Relaxed structures: Im-3m Li(111) on Fddd RuGa2(001)

1 cell of Li(111) on 1 of RuGa2(001), with [1-10] along [110]; the film is strained by −4.0% and −4.1% in the plane and +2.8% along its normal. The learned potential PET-MAD placed the film on the substrate, for up to three pairs of terminations. DFT then relaxed up to 6 Å on each side of the interface, with the rest of the substrate held and the rest of the film rigid, and the same atoms of each slab alone.

The interface (22 Ga, 12 Li and 11 Ru atoms), relaxed in r2SCAN+rVV10:
45
Lattice="4.7109 0 0 2.3522 4.0816 0 0 0 48" pbc="T T F"
Ga 3.567 0.659 6.831
Ga 3.492 3.422 6.828
Ru 5.883 2.041 7.053
Ga 2.347 1.336 9.102
Ga 4.704 2.746 9.102
Ru 7.06 4.079 9.185
Ru 2.354 0 11.325
Ga 4.688 1.357 11.29
Ga 2.375 2.723 11.29
Ga 1.195 0.691 13.459
Ru 3.532 2.041 13.459
Ga 5.868 3.391 13.459
Ga 3.55 0.691 15.626
Ru 1.176 2.041 15.626
Ga 3.513 3.391 15.626
Ru 0 0 17.793
Ga 2.337 1.35 17.793
Ga 4.726 2.731 17.793
Ru 2.356 0 19.96
Ga 4.692 1.35 19.96
Ga 2.371 2.731 19.96
Ga 1.195 0.691 22.127
Ru 3.532 2.041 22.127
Ga 5.868 3.391 22.127
Ga 3.545 0.688 24.291
Ru 5.883 2.04 24.288
Ga 3.518 3.388 24.297
Ru 7.057 4.079 26.449
Ga 2.333 1.355 26.463
Ga 4.722 2.709 26.482
Ru 2.355 0.008 28.585
Ga 4.727 1.248 28.691
Ga 2.422 2.762 28.669
Li 5.447 2.747 30.655
Li 3.1 1.349 30.833
Li 0.792 0.014 31.528
Li 5.469 2.767 33.289
Li 3.107 1.432 33.794
Li 0.704 0.057 34.965
Li 5.38 2.78 36.148
Li 3.028 1.421 37.062
Li 0.675 0.063 38.186
Li 5.384 2.784 39.218
Li 3.03 1.426 39.946
Li 0.675 0.066 41.324

The slab of Fddd RuGa2(001) alone (22 Ga and 11 Ru atoms), relaxed in r2SCAN+rVV10:
33
Lattice="4.7109 0 0 2.3522 4.0816 0 0 0 35.84" pbc="T T F"
Ga 3.567 0.659 6.958
Ga 3.492 3.422 6.956
Ru 5.883 2.041 7.18
Ga 2.347 1.336 9.229
Ga 4.704 2.746 9.23
Ru 7.06 4.079 9.312
Ga 4.688 1.357 11.418
Ga 2.375 2.723 11.417
Ru 2.354 0 11.453
Ga 1.195 0.691 13.587
Ru 3.532 2.041 13.587
Ga 5.868 3.391 13.587
Ga 3.55 0.691 15.754
Ru 1.176 2.041 15.754
Ga 3.513 3.391 15.754
Ru 0 0 17.921
Ga 2.337 1.35 17.921
Ga 4.726 2.731 17.921
Ru 2.356 0 20.088
Ga 4.692 1.35 20.088
Ga 2.371 2.731 20.088
Ga 1.195 0.691 22.255
Ru 3.532 2.041 22.255
Ga 5.868 3.391 22.255
Ga 3.551 0.69 24.424
Ru 1.177 2.041 24.413
Ga 3.513 3.392 24.424
Ru 0.001 0.001 26.576
Ga 2.337 1.375 26.599
Ga 4.728 2.707 26.599
Ru 2.357 0.001 28.674
Ga 4.735 1.349 28.851
Ga 2.332 2.735 28.851

The strained slab of Im-3m Li(111) alone (12 Li atoms), relaxed in r2SCAN+rVV10:
12
Lattice="4.7109 0 0 2.3522 4.0816 0 0 0 25.6" pbc="T T F"
Li 5.475 2.763 6.992
Li 3.117 1.4 8.302
Li 0.769 0.043 9.048
Li 5.484 2.767 10.158
Li 3.127 1.404 11.266
Li 0.77 0.042 12.21
Li 5.482 2.764 13.332
Li 3.13 1.405 14.246
Li 0.776 0.047 15.37
Li 5.485 2.768 16.402
Li 3.131 1.41 17.131
Li 0.776 0.05 18.508
